Relaxed surfaces of BiInSe2 (P4/mmm)

Miller indices refer to the conventional cell with roughly a = 4.2 Å, c = 6.0 Å. A slab's termination, or an adsorbate's site, needn't be the most stable one. Unless it was free, the lattice is the bulk crystal's, which may come from another functional.

A (102) slab (12 Bi, 12 In and 24 Se atoms), relaxed in r2SCAN+rVV10 with the first 16 atoms held:
48
Lattice="8.49 0 0 0 10.3754 0 0 0 27.8805" pbc="T T F"
In 2.122 3.405 12.11
In 6.367 3.405 12.11
Se 2.122 8.593 12.11
Se 6.367 8.593 12.11
Se 0 1.669 13.33
Se 4.245 1.669 13.33
Bi 0 6.856 13.33
Bi 4.245 6.856 13.33
Se 2.122 5.12 14.55
Se 6.367 5.12 14.55
In 2.122 10.307 14.55
In 6.367 10.307 14.55
Bi 0 3.383 15.77
Bi 4.245 3.383 15.77
Se 0 8.57 15.77
Se 4.245 8.57 15.77
In 2.131 10.279 7.259
In 6.332 10.285 7.271
Se 2.127 4.98 7.44
Se 6.371 5.001 7.463
Bi 8.484 3.308 8.138
Bi 4.239 3.31 8.158
Se 8.473 8.454 8.644
Se 4.245 8.459 8.659
In 2.119 6.672 9.634
Se 2.129 1.635 9.724
Se 6.386 1.648 9.75
In 6.367 6.684 9.652
Bi 8.479 10.243 10.762
Bi 4.232 10.254 10.793
Se 4.249 5.215 11.049
Se 8.477 5.203 11.048
In 2.228 6.966 16.92
In 6.259 6.921 17.019
Se 2.019 1.815 17.216
Se 6.344 1.899 17.294
Se 0.098 5.444 17.745
Se 4.208 5.29 17.863
Bi 8.398 10.086 18.391
Bi 4.198 10.189 18.401
Se 2.112 8.514 19.228
Se 6.27 8.447 19.302
In 1.814 2.708 19.843
In 6.282 2.761 19.945
Bi 0.903 5.441 20.435
Se 4.033 1.439 20.688
Se 8.315 1.132 20.757
Bi 6.588 5.273 21.215

A (101) slab (10 Bi, 10 In and 20 Se atoms), relaxed in r2SCAN+rVV10 with the first 16 atoms held:
40
Lattice="7.3204 0 0 0 8.49 0 0 0 30.0228" pbc="T T F"
Bi 2.397 0 12.418
In 6.057 2.122 12.418
Bi 2.397 4.245 12.418
In 6.057 6.367 12.418
Se 4.827 0 14.147
Se 1.166 2.122 14.147
Se 4.827 4.245 14.147
Se 1.166 6.367 14.147
Bi 7.256 0 15.876
In 3.596 2.122 15.876
Bi 7.256 4.245 15.876
In 3.596 6.367 15.876
Se 2.365 0 17.605
Se 6.025 2.122 17.605
Se 2.365 4.245 17.605
Se 6.025 6.367 17.605
Se 6.13 2.117 7.495
Se 6.129 6.366 7.492
Se 2.352 4.242 7.565
Se 2.357 8.483 7.569
Bi 4.829 4.243 8.815
Bi 4.828 8.487 8.816
In 1.198 2.12 8.936
In 1.195 6.36 8.938
Se 0.115 4.253 10.715
Se 0.126 8.486 10.719
Se 3.485 2.125 10.772
Se 3.491 6.357 10.772
In 1.237 2.09 19.318
In 1.244 6.453 19.296
Bi 4.789 4.231 19.432
Bi 4.973 0.007 19.642
Se 7.254 4.264 20.888
Se 3.621 2.24 21.031
Se 3.613 6.292 20.975
Se 0.037 8.484 20.952
In 3.979 4.364 23.108
Bi 6.789 2.782 23.172
In 6.607 6.262 23.161
Bi 1.423 4.507 24.609

A (100) slab (8 Bi, 8 In and 16 Se atoms), relaxed in r2SCAN+rVV10 with the first 16 atoms held:
32
Lattice="5.964 0 0 0 8.49 0 0 0 29.3174" pbc="T T F"
Bi 0 0 11.475
Se 2.982 0 11.475
Bi 0 4.245 11.475
Se 2.982 4.245 11.475
Se 0 2.122 13.597
In 2.982 2.122 13.597
Se 0 6.367 13.597
In 2.982 6.367 13.597
Bi 0 0 15.72
Se 2.982 0 15.72
Bi 0 4.245 15.72
Se 2.982 4.245 15.72
Se 0 2.122 17.842
In 2.982 2.122 17.842
Se 0 6.367 17.842
In 2.982 6.367 17.842
Bi 0.429 0.599 6.828
Bi 0.429 3.646 6.828
Se 2.993 0.152 7.466
Se 2.993 4.093 7.466
In 2.918 6.367 9.259
In 3.082 2.122 9.419
Se 0.033 2.122 9.464
Se 5.94 6.367 9.559
Se 2.973 0.007 19.99
Se 2.973 4.238 19.99
Bi 5.963 0.012 20.156
Bi 5.963 4.233 20.156
Se 5.955 6.367 21.948
Se 5.952 2.122 21.97
In 2.975 2.122 22.174
In 2.976 6.367 22.156

A (211) slab (14 Bi, 14 In and 28 Se atoms), relaxed in r2SCAN+rVV10 with the first 20 atoms held:
56
Lattice="7.3204 0 0 2.5259 16.231 0 0 0 27.1228" pbc="T T F"
In 3.66 3.331 11.752
Bi 2.462 7.388 11.752
In 8.583 11.446 11.752
Bi 7.385 15.504 11.752
Se 6.09 1.857 12.657
Se 4.891 5.915 12.657
Se 3.692 9.972 12.657
Se 2.494 14.03 12.657
In 1.199 0.383 13.561
Bi 7.32 4.441 13.561
In 6.122 8.499 13.561
Bi 4.923 12.556 13.561
Se 2.429 2.967 14.466
Se 1.231 7.025 14.466
Se 7.353 11.083 14.466
Se 6.154 15.14 14.466
Bi 4.859 1.493 15.37
In 3.66 5.551 15.37
Bi 2.462 9.609 15.37
In 8.583 13.667 15.37
Se 6.125 10.61 7.383
Se 4.927 14.532 7.497
Bi 2.528 3.166 7.608
Bi 7.157 13.03 8.083
In 7.908 8.268 8.212
In 3.501 0.544 8.341
Se 3.546 7.87 9.097
Se 8.507 15.998 9.103
Se 4.697 3.785 9.218
Se 2.449 11.792 9.269
Bi 7.573 2.402 9.643
Bi 4.77 10.249 9.747
In 5.888 6.292 9.764
In 3.573 14.254 9.934
Se 2.462 0.752 10.897
Se 6.242 12.936 10.896
Se 7.448 9.056 11.013
Se 1.25 4.693 11.078
Se 4.808 7.967 16.192
Se 7.307 0.058 16.329
Se 6.042 4.01 16.317
Se 3.726 12.168 16.265
In 1.394 2.63 17.204
Bi 7.375 6.545 17.44
Bi 4.884 14.922 17.358
Se 2.441 5.196 17.846
Se 3.574 1.145 17.948
Se 8.604 9.194 17.946
Se 7.535 13.172 17.926
In 5.973 10.667 17.955
In 3.743 7.836 18.913
Bi 2.484 12.09 18.905
Bi 5.634 4.334 19.035
In 8.669 16.144 19.241
Se 7.51 2.558 19.617
Se 3.775 14.357 19.766

A (210) slab (14 Bi, 14 In and 28 Se atoms), relaxed in r2SCAN+rVV10:
56
Lattice="9.4921 0 0 0 11.9279 0 0 0 27.7489" pbc="T T F"
In 0.71 9.03 7.307
Se 0.908 0.111 7.425
Bi 3.529 0.274 8.112
Bi 2.879 6.081 8.225
Se 3.712 2.917 8.447
Se 3.513 8.747 8.372
In 6.696 2.985 8.803
In 6.536 8.893 8.973
Se 6.876 5.963 9.147
Se 6.807 11.909 9.214
Bi 0.132 6.031 9.924
Bi 9.468 0.086 9.998
Se 0.123 8.914 10.228
Se 0.089 2.975 10.348
In 2.826 2.954 11.046
Se 2.967 5.917 11.041
In 2.838 8.963 11.046
Se 2.936 11.874 11.02
Bi 5.907 5.938 11.736
Bi 5.825 11.922 11.847
Se 5.901 2.978 11.887
Se 5.636 8.921 11.997
In 8.545 2.963 12.909
In 8.485 8.932 12.993
Se 8.472 0.112 13.062
Se 8.564 5.809 13.07
Se 1.973 8.876 13.849
Bi 1.899 11.905 13.827
Se 1.824 2.912 13.9
Bi 1.898 5.941 13.922
Se 4.817 6.076 14.687
Se 4.725 11.773 14.679
In 4.804 2.968 14.756
In 4.744 8.927 14.84
Se 7.653 2.957 15.752
Bi 7.464 5.958 15.902
Se 7.388 8.942 15.862
Bi 7.382 11.902 16.013
In 0.959 2.999 16.703
Se 0.861 5.91 16.729
In 0.971 8.918 16.703
Se 0.829 11.881 16.707
Se 3.707 8.939 17.401
Se 3.674 2.95 17.521
Bi 3.665 0.067 17.825
Bi 3.821 6.05 17.751
Se 6.482 5.945 18.535
Se 6.413 -0.001 18.602
In 6.753 2.929 18.776
In 6.593 8.949 18.946
Se 0.085 8.881 19.302
Se 0.284 2.783 19.377
Bi 0.918 0.117 19.524
Bi 0.268 6.238 19.637
Se 2.889 6.075 20.324
In 3.087 3.066 20.442

A (201) slab (14 Bi, 14 In and 28 Se atoms), relaxed in r2SCAN+rVV10 with the first 20 atoms held:
56
Lattice="8.49 0 0 0 12.6608 0 0 0 28.4574" pbc="T T F"
Se 2.122 3.484 12.229
Se 6.367 3.484 12.229
Bi 0 9.814 12.229
Bi 4.245 9.814 12.229
In 2.122 6.293 13.229
In 6.367 6.293 13.229
Se 0 12.624 13.229
Se 4.245 12.624 13.229
Bi 0 2.772 14.229
Bi 4.245 2.772 14.229
Se 2.122 9.103 14.229
Se 6.367 9.103 14.229
Se 0 5.582 15.229
Se 4.245 5.582 15.229
In 2.122 11.912 15.229
In 6.367 11.912 15.229
Se 2.122 2.061 16.228
Se 6.367 2.061 16.228
Bi 0 8.391 16.228
Bi 4.245 8.391 16.228
Se 2.101 9.005 7.11
In 2.119 1.977 7.232
Bi 0.642 11.393 7.787
Bi 3.571 11.394 7.805
Se 6.367 4.719 8.227
Se 2.121 5.007 8.277
In 6.37 7.815 8.837
In 2.117 7.636 9.337
Se 4.101 1.245 9.394
Se 0.139 1.25 9.393
Bi 4.288 4.231 9.942
Bi 8.443 4.226 9.944
Se 6.367 10.623 10.446
Se 2.127 10.579 10.52
Se 0.014 7.08 10.898
Se 4.227 7.08 10.892
In 6.366 0.656 11.184
In 2.12 0.705 11.286
In 6.365 4.839 17.171
In 2.121 4.888 17.274
Se 4.259 11.125 17.56
Se 8.472 11.125 17.565
Se 6.372 7.626 17.937
Se 2.122 7.582 18.011
Bi 0.043 1.314 18.515
Bi 4.198 1.319 18.514
Se 4.384 4.294 19.064
Se 8.346 4.3 19.063
In 6.362 10.569 19.12
In 2.125 10.391 19.621
Se 6.366 0.538 20.181
Se 2.122 0.825 20.231
Bi 4.887 6.812 20.67
Bi 7.816 6.811 20.653
In 6.364 3.567 21.225
Se 6.346 9.2 21.348

A (100) slab (16 Bi, 16 In and 32 Se atoms), relaxed in r2SCAN+rVV10:
64
Lattice="8.49 0 0 4.245 11.9279 0 0 0 31.4399" pbc="T T F"
Bi 9.157 11.159 6.32
Bi 12.044 11.151 6.306
Se 4.087 8.907 7.587
Se 8.631 8.91 7.591
In 2.114 3.038 9.084
In 6.36 2.989 9.077
In 6.357 9.088 9.241
Se 6.362 6.317 9.429
Se 10.604 6.171 9.457
In 10.606 8.999 9.503
Se 6.36 11.799 9.522
Se 10.603 11.868 9.579
Se 4.247 3.045 11.207
Se 8.471 3.039 11.208
Bi 4.249 6.019 11.262
Bi 8.465 6.022 11.263
Bi 4.232 0.043 11.398
Bi 8.49 0.048 11.394
Se 4.153 9.019 11.486
Se 8.567 9.018 11.488
In 2.115 3.045 13.487
In 6.359 3.01 13.499
Se 6.362 5.989 13.597
Se 10.607 6.147 13.598
In 6.358 8.965 13.627
In 10.607 9.004 13.64
Se 2.114 0.035 13.716
Se 10.605 11.863 13.673
Bi 8.484 5.995 15.649
Se 4.199 8.986 15.625
Se 8.521 8.986 15.618
Bi 4.226 0.031 15.739
Bi 8.495 0.03 15.744
Bi 4.237 5.995 15.65
Se 4.278 3.014 15.768
Se 8.442 3.016 15.771
Se 6.359 5.863 17.704
Se 10.603 6.021 17.683
Se 2.116 0.05 17.777
Se 6.361 0.153 17.814
In 2.116 3.033 17.76
In 6.361 3.005 17.754
In 6.36 8.972 17.911
In 10.604 9.012 17.889
Se 4.319 3.05 19.904
Se 8.4 3.05 19.901
Bi 4.231 6.007 19.989
Bi 8.495 6.008 19.992
Bi 4.226 0.053 20.136
Bi 8.491 0.053 20.132
Se 4.249 9.006 20.188
Se 8.47 9.002 20.19
Se 6.358 5.899 21.802
Se 6.361 0.206 21.943
In 6.361 3.035 21.889
Se 2.116 5.838 21.865
Se 2.116 0.352 21.963
In 2.116 3.123 22.148
In 6.359 8.945 22.326
In 10.606 9.001 22.305
Se 4.387 2.949 23.802
Se 8.335 2.948 23.802
Bi 4.917 5.202 25.068
Bi 7.804 5.196 25.075

A (103) slab (28 Bi, 28 In and 56 Se atoms), relaxed in r2SCAN+rVV10 with the first 40 atoms held:
112
Lattice="16.4264 0 0 7.6504 14.5361 0 0 0 27.0624" pbc="T T F"
Se 12.558 0.144 11.731
Se 3.248 1.961 11.731
Se 10.364 3.778 11.731
Se 17.48 5.595 11.731
Se 8.17 7.412 11.731
Se 15.286 9.229 11.731
Se 5.976 11.046 11.731
Se 13.092 12.863 11.731
Bi 9.816 0.967 12.631
In 16.932 2.785 12.631
Bi 7.622 4.602 12.631
In 14.738 6.419 12.631
Bi 5.428 8.236 12.631
In 12.544 10.053 12.631
Bi 19.66 11.87 12.631
In 10.35 13.687 12.631
Se 7.073 1.791 13.531
Se 14.189 3.608 13.531
Se 4.879 5.425 13.531
Se 11.995 7.242 13.531
Se 19.112 9.059 13.531
Se 9.801 10.876 13.531
Se 16.918 12.693 13.531
Se 24.034 14.51 13.531
In 13.641 0.798 14.431
Bi 4.331 2.615 14.431
In 11.447 4.432 14.431
Bi 18.563 6.249 14.431
In 9.253 8.066 14.431
Bi 16.369 9.883 14.431
In 7.059 11.7 14.431
Bi 14.175 13.517 14.431
Se 10.898 1.621 15.332
Se 18.015 3.438 15.332
Se 8.704 5.255 15.332
Se 15.821 7.072 15.332
Se 6.51 8.889 15.332
Se 13.627 10.706 15.332
Se 20.743 12.523 15.332
Se 11.433 14.34 15.332
In 14.76 1.515 7.194
In 8.291 12.715 7.184
Bi 5.407 3.885 7.445
Bi 5.119 6.905 7.608
Se 12.117 2.314 8.221
Se 2.765 3.909 8.193
Se 9.913 6.008 8.244
Se 7.899 9.818 8.186
Se 22.011 13.289 8.211
Se 4.802 0.413 8.255
Se 16.88 7.841 8.359
Se 14.728 11.369 8.354
Bi 2.181 1.187 8.673
In 9.309 3.149 8.769
Bi 14.27 8.677 8.839
In 21.443 10.454 8.81
In 19.061 14.085 8.843
In 7.698 7.193 8.926
Bi 12.135 12.236 8.876
Bi 16.484 5.198 9.191
Se 13.74 5.763 9.901
Se 15.871 2.178 9.952
Se 6.334 3.831 10.034
Se 9.282 13.05 10.035
Se 4.054 7.286 10.104
Se 11.494 9.406 10.064
Se 8.508 0.211 10.153
Se 18.455 11.182 10.26
In 5.916 1.068 10.735
Bi 13.112 2.975 10.651
Bi 11 6.588 10.68
Bi 8.823 10.311 10.703
In 3.746 4.596 10.836
In 17.945 8.517 10.811
In 15.807 12.084 10.795
Bi 22.934 13.886 10.805
In 18.052 13.547 16.227
In 8.227 2.523 16.344
In 5.996 6.043 16.303
Bi 13.014 7.775 16.266
In 20.316 9.585 16.265
Bi 10.773 11.575 16.276
Bi 15.305 4.169 16.386
Bi 1.017 0.655 16.54
Se 19.742 6.941 16.82
Se 5.638 3.362 16.92
Se 17.794 10.858 16.93
Se 12.515 5.064 17.026
Se 10.317 8.723 16.976
Se 15.463 14.277 17.016
Se 14.674 1.441 17.106
Se 8.05 12.355 17.167
Bi 21.746 12.907 17.873
In 14.122 10.924 18.1
In 2.673 4.01 18.247
Bi 9.675 5.881 18.196
In 16.762 7.625 18.242
In 4.792 0.477 18.305
Bi 7.571 9.453 18.259
Bi 11.988 2.404 18.42
Se 7.093 6.766 18.743
Se 21.357 10.311 18.729
Se 9.353 3.17 18.811
Se 11.858 12.002 18.848
Se 2.097 1.264 18.861
Se 16.218 4.89 18.857
Se 13.748 8.339 18.932
Se 19.022 14.215 18.859
Bi 16.709 11.161 19.408
Bi 16.395 14.192 19.611
In 10.995 9.239 19.816
In 13.535 5.357 19.885
